Relaxed structures from a DFT study of N on Se's site in free-standing monolayer GeSe (puckered)

They can include metastable forms and reference structures, such as a clean host or a free molecule. Learned potentials proposed many of the starting structures, and made any amorphous part.

A slab (Ge50NSe49, charge +2, net moment 1 μB), relaxed in r2SCAN+rVV10:
100
Lattice="18.8253 0 0 0 23.1651 0 0 0 19" pbc="T T F"
Ge -0.001 4.588 8.018
Ge 0 9.221 8.008
Ge 3.795 9.205 8.028
Ge 15.03 9.206 8.027
Ge 3.779 4.561 8.075
Ge 15.044 4.564 8.075
Se 1.892 7.488 8.121
Se 16.933 7.489 8.12
Ge 7.548 9.167 8.052
Ge 11.276 9.167 8.052
Ge 0.001 13.847 8.114
Ge 3.787 13.854 8.11
Ge 7.539 13.883 8.116
Ge 11.288 13.883 8.116
Ge 15.04 13.855 8.109
Se 1.883 2.856 8.217
Se 16.939 2.857 8.218
Ge 7.525 4.524 8.167
Ge 11.297 4.527 8.167
Se 9.412 7.411 8.205
Se 5.659 7.451 8.19
Se 13.166 7.453 8.19
Se 1.896 12.123 8.178
Se 5.674 12.131 8.206
Se 13.153 12.132 8.205
Se 16.931 12.124 8.178
Se 9.413 12.155 8.23
Ge 0.003 18.438 8.237
Ge 7.534 0.018 8.323
Ge 11.296 0.017 8.323
Ge 3.822 0.121 8.306
Ge 15.009 0.116 8.304
Se 5.628 2.786 8.312
Se 9.412 2.796 8.329
Se 13.194 2.79 8.311
Se 1.887 16.736 8.339
Se 16.943 16.738 8.339
Ge 3.73 18.506 8.254
Ge 15.099 18.508 8.255
Ge 7.524 18.604 8.291
Ge 11.305 18.604 8.291
Se 5.636 16.85 8.352
Se 9.414 16.878 8.363
Se 13.193 16.851 8.352
Se 9.415 21.442 8.426
Se 1.85 21.515 8.426
Se 5.618 21.461 8.398
Se 13.211 21.459 8.397
Se 16.982 21.513 8.428
Ge 0.002 22.859 8.968
N 0.002 1.042 10.106
Se -0.001 5.197 10.475
Se 3.739 5.177 10.527
Se 15.085 5.18 10.526
Se 0 9.778 10.489
Se 3.77 9.778 10.505
Se 7.54 9.772 10.519
Se 11.286 9.773 10.519
Se 15.055 9.779 10.504
Ge 1.568 2.173 10.63
Ge 17.259 2.172 10.631
Se 7.514 5.153 10.612
Se 11.31 5.153 10.612
Ge 1.876 6.931 10.582
Ge 16.949 6.934 10.582
Ge 1.887 11.505 10.628
Ge 16.939 11.505 10.628
Se 0.001 14.357 10.608
Se 3.782 14.381 10.598
Se 15.046 14.382 10.597
Se 7.533 14.454 10.596
Se 11.295 14.454 10.595
Se 3.655 0.581 10.734
Se 15.173 0.581 10.732
Ge 5.626 6.902 10.66
Ge 9.412 6.885 10.678
Ge 13.198 6.904 10.66
Ge 5.661 11.501 10.656
Ge 9.413 11.508 10.679
Ge 13.166 11.502 10.655
Se 0.004 19.004 10.731
Se 3.734 19.104 10.732
Se 15.096 19.103 10.733
Se 7.494 0.593 10.778
Se 11.334 0.593 10.778
Ge 5.575 2.335 10.809
Ge 9.414 2.318 10.824
Ge 13.253 2.334 10.808
Ge 1.887 16.075 10.794
Ge 5.637 16.142 10.799
Ge 13.191 16.142 10.799
Ge 16.941 16.075 10.795
Ge 9.414 16.184 10.801
Se 7.504 19.148 10.758
Se 11.326 19.148 10.758
Ge 5.626 20.888 10.867
Ge 9.415 20.873 10.897
Ge 13.205 20.887 10.868
Ge 1.859 20.724 10.99
Ge 16.973 20.723 10.992

A slab (Ge50NSe49, charge +1), relaxed in r2SCAN+rVV10:
100
Lattice="18.8253 0 0 0 23.1651 0 0 0 19" pbc="T T F"
Ge 0 4.564 8.092
Ge 3.762 4.548 8.158
Ge 7.519 4.541 8.248
Ge 11.308 4.542 8.249
Ge 15.064 4.551 8.159
Ge 0.001 9.221 8.162
Ge 3.792 9.202 8.176
Ge 7.546 9.153 8.191
Ge 11.278 9.154 8.191
Ge 15.034 9.203 8.176
Ge 0.001 13.818 8.171
Ge 3.785 13.825 8.167
Ge 15.042 13.826 8.167
Ge 7.535 13.861 8.167
Ge 11.291 13.861 8.168
Ge 0.001 18.424 8.175
Ge 3.717 18.501 8.194
Ge 15.11 18.501 8.193
Ge 7.52 18.587 8.213
Ge 11.308 18.587 8.213
Ge 7.541 0.016 8.265
Ge 11.288 0.016 8.266
Ge 3.83 0.129 8.281
Ge 14.998 0.129 8.282
Se 1.872 2.827 8.301
Se 16.953 2.829 8.303
Se 5.653 7.449 8.347
Se 1.892 7.495 8.301
Se 13.172 7.45 8.347
Se 16.934 7.496 8.301
Se 1.896 12.104 8.311
Se 5.676 12.115 8.328
Se 9.413 12.143 8.342
Se 13.151 12.115 8.329
Se 16.931 12.105 8.311
Se 1.883 16.728 8.328
Se 16.944 16.727 8.328
Se 5.621 16.845 8.328
Se 13.206 16.844 8.328
Se 9.414 16.865 8.329
Se 5.623 2.793 8.369
Se 9.414 2.824 8.382
Se 13.204 2.794 8.371
Se 9.413 7.402 8.356
Se 9.414 21.44 8.387
Se 1.832 21.548 8.362
Se 5.615 21.468 8.351
Se 13.213 21.468 8.352
Se 16.997 21.549 8.363
Ge 0.002 22.925 8.904
N 0.002 0.993 10.175
Se 0 5.165 10.544
Se 3.731 5.13 10.611
Se 15.093 5.134 10.612
Se 0.001 9.795 10.622
Se 3.778 9.792 10.632
Se 7.545 9.775 10.641
Se 11.281 9.776 10.641
Se 15.048 9.793 10.633
Se 0.001 14.403 10.639
Se 3.782 14.426 10.627
Se 15.045 14.426 10.627
Se 7.529 14.508 10.618
Se 11.297 14.508 10.618
Se 3.662 0.531 10.721
Se 15.165 0.532 10.723
Se 7.499 0.558 10.732
Se 11.329 0.558 10.733
Ge 1.564 2.113 10.709
Ge 17.265 2.111 10.709
Se 7.51 5.117 10.698
Se 11.316 5.119 10.699
Ge 1.874 6.886 10.748
Ge 16.953 6.887 10.749
Se 0.001 19.038 10.653
Se 3.72 19.134 10.663
Se 7.499 19.144 10.676
Se 11.329 19.143 10.676
Se 15.108 19.133 10.661
Ge 5.579 2.285 10.845
Ge 13.248 2.286 10.847
Ge 9.412 6.842 10.819
Ge 5.615 6.854 10.805
Ge 13.209 6.857 10.805
Ge 1.89 11.516 10.772
Ge 5.666 11.509 10.786
Ge 9.413 11.512 10.796
Ge 13.159 11.509 10.786
Ge 16.937 11.516 10.772
Ge 1.887 16.119 10.791
Ge 16.941 16.119 10.791
Ge 5.63 16.193 10.782
Ge 9.413 16.238 10.776
Ge 13.197 16.193 10.782
Ge 5.629 20.89 10.807
Ge 9.414 20.858 10.84
Ge 13.199 20.889 10.807
Ge 9.414 2.279 10.852
Ge 1.849 20.763 10.907
Ge 16.978 20.762 10.908

A slab (Ge50NSe49, charge +1, net moment 2 μB), relaxed in r2SCAN+rVV10:
100
Lattice="18.8253 0 0 0 23.1651 0 0 0 19" pbc="T T F"
Ge -0.001 4.535 8.08
Ge 3.745 4.556 8.159
Ge 7.51 4.555 8.203
Ge 11.312 4.555 8.202
Ge 15.078 4.555 8.157
Ge -0.001 18.451 8.233
Se 5.638 21.365 8.245
Se 13.185 21.364 8.245
Ge 3.765 23.132 8.159
Ge 7.521 23.111 8.158
Ge 11.302 23.111 8.158
Ge 15.057 23.132 8.158
Se 1.878 2.827 8.271
Se 5.623 2.816 8.281
Se 9.411 2.833 8.274
Se 13.2 2.816 8.28
Se 16.945 2.827 8.27
Ge 3.779 9.244 8.295
Ge 7.536 9.212 8.298
Ge 11.286 9.212 8.297
Ge 15.044 9.244 8.294
Ge -0.001 9.258 8.289
Ge 7.531 13.883 8.342
Ge 11.291 13.883 8.342
Ge 3.732 18.497 8.251
Ge 7.522 18.519 8.262
Ge 11.301 18.519 8.262
Ge 15.091 18.497 8.251
Se 9.411 21.38 8.282
Se 1.812 21.476 8.316
Se 17.011 21.475 8.316
Se 1.886 7.527 8.352
Se 5.646 7.493 8.383
Se 9.411 7.466 8.389
Se 13.176 7.493 8.381
Se 16.937 7.527 8.351
Ge -0.001 13.869 8.36
Ge 3.773 13.87 8.352
Ge 15.05 13.87 8.351
Se 1.882 16.728 8.413
Se 16.941 16.728 8.413
Se 5.626 16.791 8.411
Se 9.411 16.784 8.397
Se 13.197 16.792 8.41
Ge -0.001 0.074 8.457
Se 1.886 12.14 8.457
Se 5.657 12.142 8.463
Se 13.166 12.142 8.462
Se 16.937 12.14 8.457
Se 9.411 12.155 8.466
N -0.001 0.876 10.134
Se 3.692 0.459 10.607
Se 7.501 0.522 10.63
Se 11.322 0.523 10.63
Se 15.131 0.459 10.606
Se -0.001 5.131 10.556
Se 3.739 5.113 10.631
Se 15.084 5.113 10.629
Ge 1.5 1.977 10.687
Ge 17.321 1.977 10.686
Ge 5.554 2.229 10.736
Ge 9.411 2.243 10.725
Ge 13.269 2.23 10.735
Se 7.516 5.097 10.676
Se 11.308 5.097 10.675
Se -0.001 19.097 10.675
Se 7.512 19.139 10.708
Se 11.31 19.139 10.708
Se 3.724 19.172 10.695
Se 15.099 19.172 10.695
Ge 5.627 20.899 10.721
Ge 13.196 20.898 10.721
Ge 1.865 6.846 10.786
Ge 5.621 6.829 10.828
Ge 9.412 6.821 10.834
Ge 13.202 6.829 10.826
Ge 16.957 6.846 10.785
Se -0.001 9.787 10.763
Se 3.769 9.785 10.766
Se 7.536 9.777 10.764
Se 11.287 9.777 10.763
Se 15.054 9.785 10.765
Se -0.001 14.459 10.815
Se 3.771 14.466 10.804
Se 7.527 14.506 10.79
Se 11.296 14.506 10.79
Se 15.051 14.466 10.803
Ge 1.839 20.875 10.799
Ge 9.411 20.865 10.754
Ge 16.984 20.875 10.799
Ge 1.884 11.515 10.916
Ge 5.655 11.511 10.92
Ge 9.412 11.511 10.919
Ge 13.168 11.511 10.919
Ge 16.938 11.515 10.916
Ge 1.883 16.195 10.891
Ge 5.637 16.225 10.884
Ge 9.411 16.247 10.868
Ge 13.186 16.225 10.884
Ge 16.94 16.195 10.891

A slab (Ge50NSe49, net moment 1 μB), relaxed in r2SCAN+rVV10:
100
Lattice="18.8253 0 0 0 23.1651 0 0 0 19" pbc="T T F"
Ge 0 4.524 8.127
Ge 3.751 4.543 8.213
Ge 15.076 4.543 8.215
Ge 0.001 9.236 8.245
Ge 0.001 18.47 8.226
Se 1.88 2.819 8.347
Se 16.946 2.819 8.349
Ge 7.514 4.547 8.28
Ge 11.314 4.547 8.281
Ge 3.782 9.221 8.256
Ge 7.54 9.185 8.273
Ge 11.287 9.185 8.273
Ge 15.045 9.222 8.257
Ge 0.001 13.856 8.264
Ge 3.778 13.857 8.263
Ge 7.531 13.88 8.273
Ge 11.296 13.88 8.273
Ge 15.048 13.857 8.264
Ge 3.729 18.527 8.262
Ge 7.526 18.545 8.277
Ge 11.301 18.544 8.278
Ge 15.097 18.526 8.263
Ge 7.527 23.128 8.27
Ge 11.301 23.128 8.271
Ge 3.776 23.157 8.261
Ge 15.05 23.157 8.263
Se 5.626 2.813 8.393
Se 9.414 2.834 8.402
Se 13.201 2.814 8.395
Se 9.413 7.445 8.421
Se 1.888 7.513 8.372
Se 5.649 7.475 8.409
Se 13.178 7.476 8.409
Se 16.939 7.513 8.373
Se 1.89 12.134 8.398
Se 5.665 12.136 8.414
Se 13.162 12.136 8.415
Se 16.936 12.134 8.399
Se 9.413 12.158 8.423
Se 1.886 16.753 8.392
Se 5.622 16.825 8.402
Se 9.413 16.807 8.394
Se 13.205 16.824 8.404
Se 16.941 16.753 8.393
Se 5.641 21.39 8.362
Se 9.414 21.402 8.409
Se 13.186 21.39 8.363
Se 1.814 21.503 8.394
Se 17.012 21.503 8.395
Ge 0.001 0.083 8.546
N 0.001 0.891 10.214
Se 0.001 5.143 10.587
Se 3.684 0.475 10.701
Se 7.5 0.54 10.728
Se 11.326 0.54 10.729
Se 15.142 0.474 10.702
Se 3.733 5.128 10.669
Se 7.513 5.126 10.734
Se 11.313 5.127 10.735
Se 15.094 5.129 10.671
Se 0.001 9.811 10.704
Se 3.771 9.806 10.713
Se 7.538 9.795 10.723
Se 11.288 9.795 10.724
Se 15.056 9.806 10.714
Se 0.001 14.446 10.72
Se 3.771 14.456 10.715
Se 7.525 14.503 10.721
Se 11.302 14.503 10.722
Se 15.056 14.456 10.716
Se 0.001 19.082 10.674
Se 7.512 19.114 10.73
Se 11.315 19.113 10.731
Se 3.715 19.158 10.714
Se 15.112 19.158 10.715
Ge 1.504 1.993 10.766
Ge 17.325 1.991 10.768
Ge 1.863 6.862 10.811
Ge 16.964 6.862 10.812
Ge 1.883 16.175 10.848
Ge 9.413 16.235 10.846
Ge 16.944 16.175 10.849
Ge 5.629 20.871 10.826
Ge 13.198 20.871 10.827
Ge 5.555 2.237 10.852
Ge 13.273 2.237 10.854
Ge 9.413 2.252 10.858
Ge 5.614 6.848 10.859
Ge 9.413 6.846 10.873
Ge 13.212 6.849 10.859
Ge 1.886 11.534 10.852
Ge 5.656 11.527 10.865
Ge 9.413 11.528 10.871
Ge 13.171 11.527 10.865
Ge 16.941 11.534 10.852
Ge 5.631 16.212 10.854
Ge 13.196 16.212 10.855
Ge 9.413 20.831 10.866
Ge 1.832 20.856 10.862
Ge 16.995 20.856 10.863

A slab (Ge50NSe49, net moment 1 μB), relaxed in r2SCAN+rVV10:
100
Lattice="18.8253 0 0 0 23.1651 0 0 0 19" pbc="T T F"
Se 1.804 21.787 7.562
Ge 3.774 0.023 7.9
Ge 15.16 4.418 7.945
Ge 0.02 4.501 7.861
Ge 3.771 4.546 7.885
Se 17.029 2.726 8.039
Se 1.923 2.842 7.972
Ge 11.394 4.431 8.009
Ge 7.542 4.494 8.001
Se 1.886 7.521 8.033
Ge 3.786 9.23 7.954
Ge 7.573 9.18 7.966
Ge 11.308 9.163 7.977
Ge 15.047 9.22 7.976
Ge 18.818 9.246 7.954
Se 5.639 2.784 8.124
Se 9.449 2.763 8.148
Se 9.44 7.416 8.112
Se 5.67 7.487 8.073
Se 13.197 7.457 8.129
Se 16.938 7.514 8.066
Ge 3.766 13.91 8.078
Ge 7.495 13.944 8.069
Ge 15.037 13.933 8.112
Ge 18.819 13.927 8.123
Ge 11.255 13.959 8.105
Se 5.648 21.371 8.109
Ge 7.552 23.1 8.081
Se 13.281 2.677 8.187
Se 1.876 12.186 8.17
Se 5.649 12.173 8.16
Se 9.379 12.222 8.182
Se 13.139 12.215 8.165
Se 16.93 12.2 8.181
Ge 3.589 18.719 8.19
Ge 11.371 23.11 8.219
Se 13.159 16.846 8.348
Se 9.349 16.908 8.308
Se 5.517 17.007 8.346
Ge 11.272 18.602 8.258
Ge 15.045 18.574 8.348
Ge 7.447 18.678 8.271
Se 9.443 21.39 8.314
Ge 15.254 23.074 8.324
Se 1.835 16.857 8.38
Se 16.947 16.864 8.415
Se 13.267 21.387 8.403
Ge 18.809 18.607 8.536
Se 17.156 21.322 8.674
Ge 0.502 22.277 9.536
N 0.182 0.854 10.088
Se 0.027 5.146 10.339
Se 3.625 0.409 10.373
Se 7.528 5.121 10.441
Se 11.347 5.079 10.447
Se 15.137 5.092 10.396
Se 3.756 5.17 10.353
Se 3.772 9.784 10.426
Se 7.545 9.774 10.423
Se 11.284 9.8 10.425
Se 15.046 9.819 10.438
Se 18.823 9.802 10.429
Se 7.479 0.555 10.532
Ge 17.501 1.974 10.484
Ge 1.635 2.065 10.458
Ge 1.878 6.884 10.482
Ge 5.634 6.873 10.525
Ge 16.986 6.852 10.511
Se 3.774 14.428 10.548
Se 7.464 14.53 10.532
Ge 5.5 2.21 10.58
Ge 9.405 2.284 10.626
Ge 9.447 6.815 10.561
Ge 13.251 6.804 10.573
Ge 1.888 11.513 10.602
Ge 5.659 11.501 10.593
Ge 9.401 11.519 10.61
Ge 13.156 11.535 10.596
Ge 16.939 11.527 10.61
Se 0.004 14.435 10.61
Se 15.015 14.416 10.588
Se 11.225 14.481 10.574
Se 3.514 19.439 10.602
Ge 5.521 21.061 10.619
Se 15.247 0.527 10.711
Se 11.342 0.586 10.653
Ge 13.336 2.271 10.679
Ge 9.353 16.244 10.733
Se 11.242 19.138 10.72
Se 7.409 19.227 10.709
Ge 16.907 16.116 10.835
Ge 1.9 16.152 10.804
Ge 5.578 16.234 10.76
Ge 13.134 16.165 10.776
Se 14.966 19.026 10.834
Ge 9.357 20.895 10.793
Ge 13.141 20.857 10.865
Se 18.742 18.913 11.055
Ge 16.849 20.669 11.108
Ge 1.547 20.802 11.438

A slab (Ge50NSe49, charge +1), relaxed in HSE06:
100
Lattice="18.9911 0 0 0 23.0254 0 0 0 19" pbc="T T F"
Ge 0 4.597 8.081
Ge 3.799 4.557 8.141
Ge 15.193 4.556 8.14
Ge 0 9.179 8.14
Se 1.89 2.855 8.232
Se 17.102 2.855 8.232
Ge 7.585 4.515 8.23
Ge 11.407 4.515 8.229
Ge 7.617 9.102 8.171
Ge 11.374 9.102 8.171
Ge 3.83 9.159 8.156
Ge 15.162 9.159 8.155
Ge 0 13.737 8.173
Ge 3.821 13.748 8.168
Ge 15.17 13.748 8.167
Ge 7.605 13.784 8.162
Ge 11.386 13.784 8.162
Ge 0 18.301 8.195
Ge 3.752 18.382 8.201
Ge 15.239 18.381 8.2
Ge 7.583 18.502 8.222
Ge 11.408 18.502 8.222
Ge 7.604 0.048 8.268
Ge 11.388 0.048 8.267
Ge 3.863 0.173 8.273
Ge 15.129 0.172 8.272
Se 5.663 2.769 8.333
Se 9.496 2.793 8.348
Se 13.329 2.769 8.332
Se 9.496 7.341 8.316
Se 5.708 7.4 8.306
Se 13.283 7.4 8.305
Se 1.912 7.451 8.252
Se 17.08 7.452 8.251
Se 1.915 12.023 8.285
Se 5.73 12.036 8.304
Se 13.262 12.036 8.303
Se 17.077 12.023 8.284
Se 9.495 12.063 8.318
Se 1.9 16.607 8.33
Se 17.091 16.607 8.329
Se 5.675 16.741 8.326
Se 13.316 16.741 8.326
Se 9.495 16.784 8.327
Se 5.657 21.364 8.333
Se 13.334 21.363 8.332
Se 9.496 21.326 8.364
Se 1.846 21.406 8.361
Se 17.145 21.406 8.361
Ge 0 22.691 8.968
N 0 0.999 10.102
Se 0 5.153 10.543
Ge 1.562 2.139 10.636
Ge 17.429 2.139 10.636
Se 3.769 5.114 10.597
Se 15.222 5.114 10.596
Se 0 9.723 10.605
Se 3.815 9.721 10.617
Se 7.615 9.702 10.624
Se 11.377 9.702 10.623
Se 15.176 9.721 10.616
Se 0 14.289 10.645
Se 3.821 14.318 10.632
Se 15.17 14.318 10.631
Se 7.602 14.411 10.615
Se 11.39 14.411 10.614
Se 3.679 0.552 10.709
Se 7.56 0.565 10.735
Se 11.432 0.565 10.734
Se 15.312 0.552 10.708
Se 7.574 5.075 10.679
Se 11.418 5.075 10.679
Ge 1.893 6.874 10.706
Ge 17.098 6.874 10.705
Ge 1.908 11.444 10.744
Ge 17.083 11.445 10.743
Se 0 18.894 10.678
Se 3.763 19.007 10.669
Se 15.228 19.006 10.668
Se 7.562 19.058 10.681
Se 11.43 19.058 10.681
Ge 5.62 2.299 10.813
Ge 9.496 2.286 10.823
Ge 13.372 2.298 10.813
Ge 5.671 6.83 10.767
Ge 9.496 6.799 10.78
Ge 13.321 6.83 10.766
Ge 5.72 11.437 10.76
Ge 9.496 11.44 10.772
Ge 13.271 11.437 10.759
Ge 1.904 16.005 10.792
Ge 17.087 16.005 10.791
Ge 5.686 16.09 10.778
Ge 9.496 16.148 10.77
Ge 13.306 16.09 10.778
Ge 5.675 20.8 10.788
Ge 9.496 20.775 10.818
Ge 13.316 20.8 10.787
Ge 1.878 20.61 10.919
Ge 17.113 20.61 10.919

A slab (Ge50NSe49, net moment 1 μB), relaxed in HSE06:
100
Lattice="18.9911 0 0 0 23.0254 0 0 0 19" pbc="T T F"
Ge 0 4.524 8.141
Ge 3.807 0.027 8.243
Ge 15.184 0.025 8.242
Ge 3.787 4.529 8.217
Ge 15.205 4.529 8.216
Ge 0.001 9.18 8.241
Ge 0 13.763 8.238
Ge 3.813 13.766 8.237
Ge 7.6 13.791 8.244
Ge 11.391 13.791 8.244
Ge 15.178 13.766 8.237
Ge 0 18.345 8.193
Ge 3.763 18.402 8.217
Ge 7.588 18.448 8.238
Ge 11.403 18.448 8.239
Ge 15.228 18.402 8.217
Se 1.894 2.81 8.316
Se 17.097 2.811 8.317
Ge 7.58 4.519 8.281
Ge 11.412 4.52 8.281
Ge 7.608 9.126 8.268
Ge 11.383 9.126 8.268
Ge 3.816 9.164 8.253
Ge 15.176 9.165 8.253
Se 1.902 16.629 8.339
Se 17.09 16.629 8.339
Se 5.673 16.713 8.348
Se 9.496 16.714 8.34
Se 13.318 16.712 8.348
Se 5.681 21.273 8.309
Se 13.31 21.272 8.309
Ge 7.591 23.007 8.25
Ge 11.401 23.007 8.25
Se 5.672 2.784 8.374
Se 9.496 2.801 8.38
Se 13.32 2.785 8.374
Se 5.702 7.417 8.393
Se 9.496 7.381 8.406
Se 13.29 7.417 8.393
Se 1.906 7.455 8.356
Se 17.086 7.455 8.356
Se 1.909 12.041 8.36
Se 5.719 12.046 8.379
Se 13.273 12.046 8.379
Se 17.083 12.041 8.36
Se 9.496 12.069 8.391
Se 9.496 21.275 8.351
Se 1.825 21.376 8.354
Se 17.165 21.375 8.354
Ge 0 0.04 8.547
N 0 0.894 10.176
Se 0 5.104 10.606
Se 0 18.94 10.644
Se 3.709 0.46 10.688
Se 7.566 0.514 10.715
Se 11.427 0.514 10.715
Se 15.283 0.46 10.686
Ge 1.512 1.996 10.723
Ge 17.479 1.996 10.723
Se 3.771 5.094 10.673
Se 7.579 5.078 10.735
Se 11.412 5.078 10.735
Se 15.22 5.095 10.672
Se 0 9.747 10.698
Se 3.806 9.742 10.708
Se 7.607 9.73 10.717
Se 11.385 9.73 10.717
Se 15.185 9.742 10.708
Se 0 14.342 10.693
Se 3.808 14.358 10.687
Se 7.594 14.416 10.687
Se 11.397 14.416 10.688
Se 15.184 14.358 10.687
Se 3.748 19.026 10.668
Se 7.573 19.003 10.69
Se 11.418 19.002 10.69
Se 15.244 19.025 10.668
Ge 5.603 2.216 10.831
Ge 9.496 2.23 10.834
Ge 13.389 2.216 10.831
Ge 1.882 6.829 10.799
Ge 5.669 6.811 10.844
Ge 13.323 6.812 10.844
Ge 17.109 6.829 10.798
Ge 1.904 11.472 10.817
Ge 5.708 11.464 10.833
Ge 9.496 11.464 10.843
Ge 13.283 11.464 10.833
Ge 17.088 11.473 10.818
Ge 1.899 16.073 10.8
Ge 5.683 16.12 10.803
Ge 13.308 16.12 10.803
Ge 17.092 16.073 10.8
Ge 9.496 16.155 10.792
Ge 1.855 20.709 10.825
Ge 9.496 20.721 10.807
Ge 17.136 20.708 10.825
Ge 5.671 20.759 10.77
Ge 13.32 20.758 10.77
Ge 9.496 6.799 10.859

A slab (Ge50NSe49, charge -1), relaxed in r2SCAN+rVV10:
100
Lattice="18.8253 0 0 0 23.1651 0 0 0 19" pbc="T T F"
Ge 0.001 4.612 8.061
Ge 3.756 4.602 8.147
Ge 15.072 4.603 8.149
Ge 3.735 23.03 8.105
Ge 15.092 23.031 8.105
Ge 0.001 0.155 8.217
Se 1.891 2.92 8.154
Se 16.936 2.92 8.155
Ge 7.512 4.553 8.198
Ge 11.316 4.553 8.199
Ge 0.001 18.485 8.25
Ge 7.515 23.081 8.181
Ge 11.312 23.082 8.181
Se 5.621 2.84 8.277
Se 9.414 2.837 8.302
Se 13.207 2.84 8.278
Ge 7.539 9.233 8.321
Ge 11.288 9.233 8.321
Ge 0.001 9.266 8.267
Ge 3.781 9.259 8.29
Ge 15.046 9.259 8.29
Ge 0.001 13.889 8.333
Ge 3.779 13.884 8.341
Ge 15.048 13.884 8.341
Ge 3.746 18.526 8.3
Ge 7.534 18.501 8.309
Ge 11.293 18.501 8.308
Ge 15.081 18.527 8.299
Se 5.664 21.321 8.3
Se 13.163 21.322 8.299
Se 1.825 21.388 8.333
Se 17.002 21.388 8.33
Se 1.891 7.547 8.357
Se 5.654 7.522 8.415
Se 9.414 7.496 8.428
Se 13.173 7.521 8.415
Se 16.936 7.547 8.357
Ge 7.532 13.895 8.366
Ge 11.295 13.895 8.366
Se 1.895 16.757 8.43
Se 16.932 16.757 8.429
Se 9.414 21.373 8.355
Se 1.889 12.163 8.459
Se 5.662 12.155 8.484
Se 9.414 12.17 8.499
Se 13.165 12.155 8.484
Se 16.938 12.163 8.459
Se 5.636 16.795 8.466
Se 9.413 16.758 8.468
Se 13.191 16.795 8.465
N 0.001 0.859 9.979
Se 3.673 0.47 10.519
Se 15.154 0.469 10.519
Se 7.493 0.545 10.621
Se 11.335 0.545 10.622
Ge 1.456 1.962 10.563
Ge 17.371 1.961 10.563
Se 0.001 5.136 10.564
Se 3.733 5.122 10.626
Se 15.094 5.122 10.629
Ge 5.519 2.222 10.719
Ge 9.414 2.243 10.75
Ge 13.309 2.221 10.719
Se 7.513 5.106 10.663
Se 11.314 5.106 10.663
Se 0.001 9.81 10.735
Se 0.001 19.088 10.678
Se 7.524 19.132 10.742
Se 11.304 19.132 10.741
Se 3.734 19.162 10.737
Se 15.093 19.162 10.736
Ge 1.859 6.847 10.789
Ge 5.616 6.825 10.845
Ge 13.211 6.825 10.846
Ge 16.968 6.847 10.79
Se 3.763 9.808 10.755
Se 7.535 9.803 10.779
Se 11.292 9.803 10.779
Se 15.064 9.808 10.755
Se 0.001 14.48 10.781
Se 3.766 14.475 10.789
Se 7.524 14.49 10.815
Se 11.303 14.49 10.815
Se 15.061 14.475 10.788
Ge 1.835 20.886 10.781
Ge 5.629 20.886 10.778
Ge 9.414 20.856 10.824
Ge 13.198 20.886 10.777
Ge 16.992 20.886 10.778
Ge 9.413 6.814 10.854
Ge 1.881 11.534 10.902
Ge 5.648 11.528 10.925
Ge 9.414 11.532 10.939
Ge 13.179 11.528 10.925
Ge 16.946 11.534 10.902
Ge 1.883 16.216 10.886
Ge 5.637 16.22 10.917
Ge 9.414 16.223 10.921
Ge 13.19 16.22 10.916
Ge 16.943 16.216 10.885

A slab (Ge50NSe49, charge -1), relaxed in r2SCAN+rVV10:
100
Lattice="18.8253 0 0 0 23.1651 0 0 0 19" pbc="T T F"
Se 1.679 22.078 7.513
Ge 3.77 0.105 7.888
Ge 0.003 4.559 8.138
Se 1.914 2.922 8.198
Ge 15.162 4.449 8.228
Ge 3.766 4.623 8.168
Ge 3.574 18.604 8.234
Se 5.639 21.345 8.221
Ge 7.525 23.059 8.177
Se 17.031 2.767 8.303
Se 5.65 2.876 8.335
Ge 11.396 4.463 8.283
Ge 7.555 4.561 8.276
Ge 7.579 9.2 8.316
Ge 11.312 9.19 8.338
Ge 15.044 9.246 8.34
Ge 3.789 9.253 8.298
Ge 18.817 9.27 8.31
Se 13.28 2.71 8.429
Se 9.447 2.807 8.378
Se 5.674 7.513 8.415
Se 16.934 7.545 8.417
Se 1.889 7.553 8.383
Ge 3.769 13.893 8.381
Ge 7.503 13.929 8.352
Ge 11.268 13.942 8.401
Ge 15.04 13.909 8.421
Ge 18.81 13.908 8.434
Ge 7.454 18.627 8.368
Ge 11.28 18.559 8.417
Se 9.447 21.376 8.443
Ge 11.369 23.092 8.36
Se 9.449 7.445 8.46
Se 13.197 7.483 8.477
Se 1.874 12.175 8.5
Se 5.661 12.16 8.484
Se 9.388 12.213 8.51
Se 13.145 12.196 8.515
Se 16.925 12.177 8.533
Se 5.52 16.943 8.509
Se 9.372 16.858 8.509
Ge 15.061 18.546 8.532
Se 13.268 21.369 8.543
Ge 15.264 23.056 8.471
Se 1.832 16.754 8.597
Se 13.177 16.82 8.576
Se 16.944 16.822 8.639
Ge 0.003 18.552 8.672
Se 17.162 21.309 8.806
Ge 0.533 22.286 9.598
N 0.181 0.825 10.246
Se 3.619 0.399 10.394
Se 7.46 0.522 10.632
Ge 1.633 2.022 10.65
Se 0.028 5.156 10.631
Se 3.508 19.428 10.618
Ge 17.522 1.927 10.728
Ge 5.479 2.167 10.747
Se 7.533 5.118 10.734
Se 11.347 5.061 10.732
Se 15.137 5.082 10.689
Se 3.756 5.163 10.65
Ge 5.5 21.037 10.697
Se 11.329 0.546 10.799
Ge 9.381 2.233 10.826
Ge 16.983 6.842 10.85
Ge 1.879 6.879 10.824
Se 0.002 9.813 10.779
Se 3.78 9.807 10.763
Se 7.552 9.786 10.766
Se 11.282 9.817 10.783
Se 15.042 9.821 10.799
Se 3.788 14.435 10.833
Se 7.464 14.573 10.791
Se 7.406 19.211 10.798
Se 15.239 0.482 10.864
Ge 13.331 2.218 10.9
Ge 9.455 6.798 10.897
Ge 13.248 6.778 10.905
Ge 5.635 6.859 10.857
Ge 1.891 11.53 10.937
Ge 5.669 11.521 10.923
Ge 9.403 11.537 10.944
Se 0.001 14.45 10.905
Se 15.02 14.445 10.879
Se 11.233 14.509 10.851
Ge 5.573 16.276 10.948
Ge 9.361 16.285 10.945
Se 11.246 19.146 10.865
Ge 9.34 20.882 10.912
Ge 13.159 11.547 10.951
Ge 16.937 11.531 10.967
Ge 1.909 16.166 11.032
Ge 13.14 16.197 11.016
Se 14.982 19.05 11.002
Ge 13.145 20.867 11.002
Ge 16.914 16.151 11.071
Se 18.764 18.932 11.185
Ge 16.883 20.684 11.237
Ge 1.587 20.84 11.487
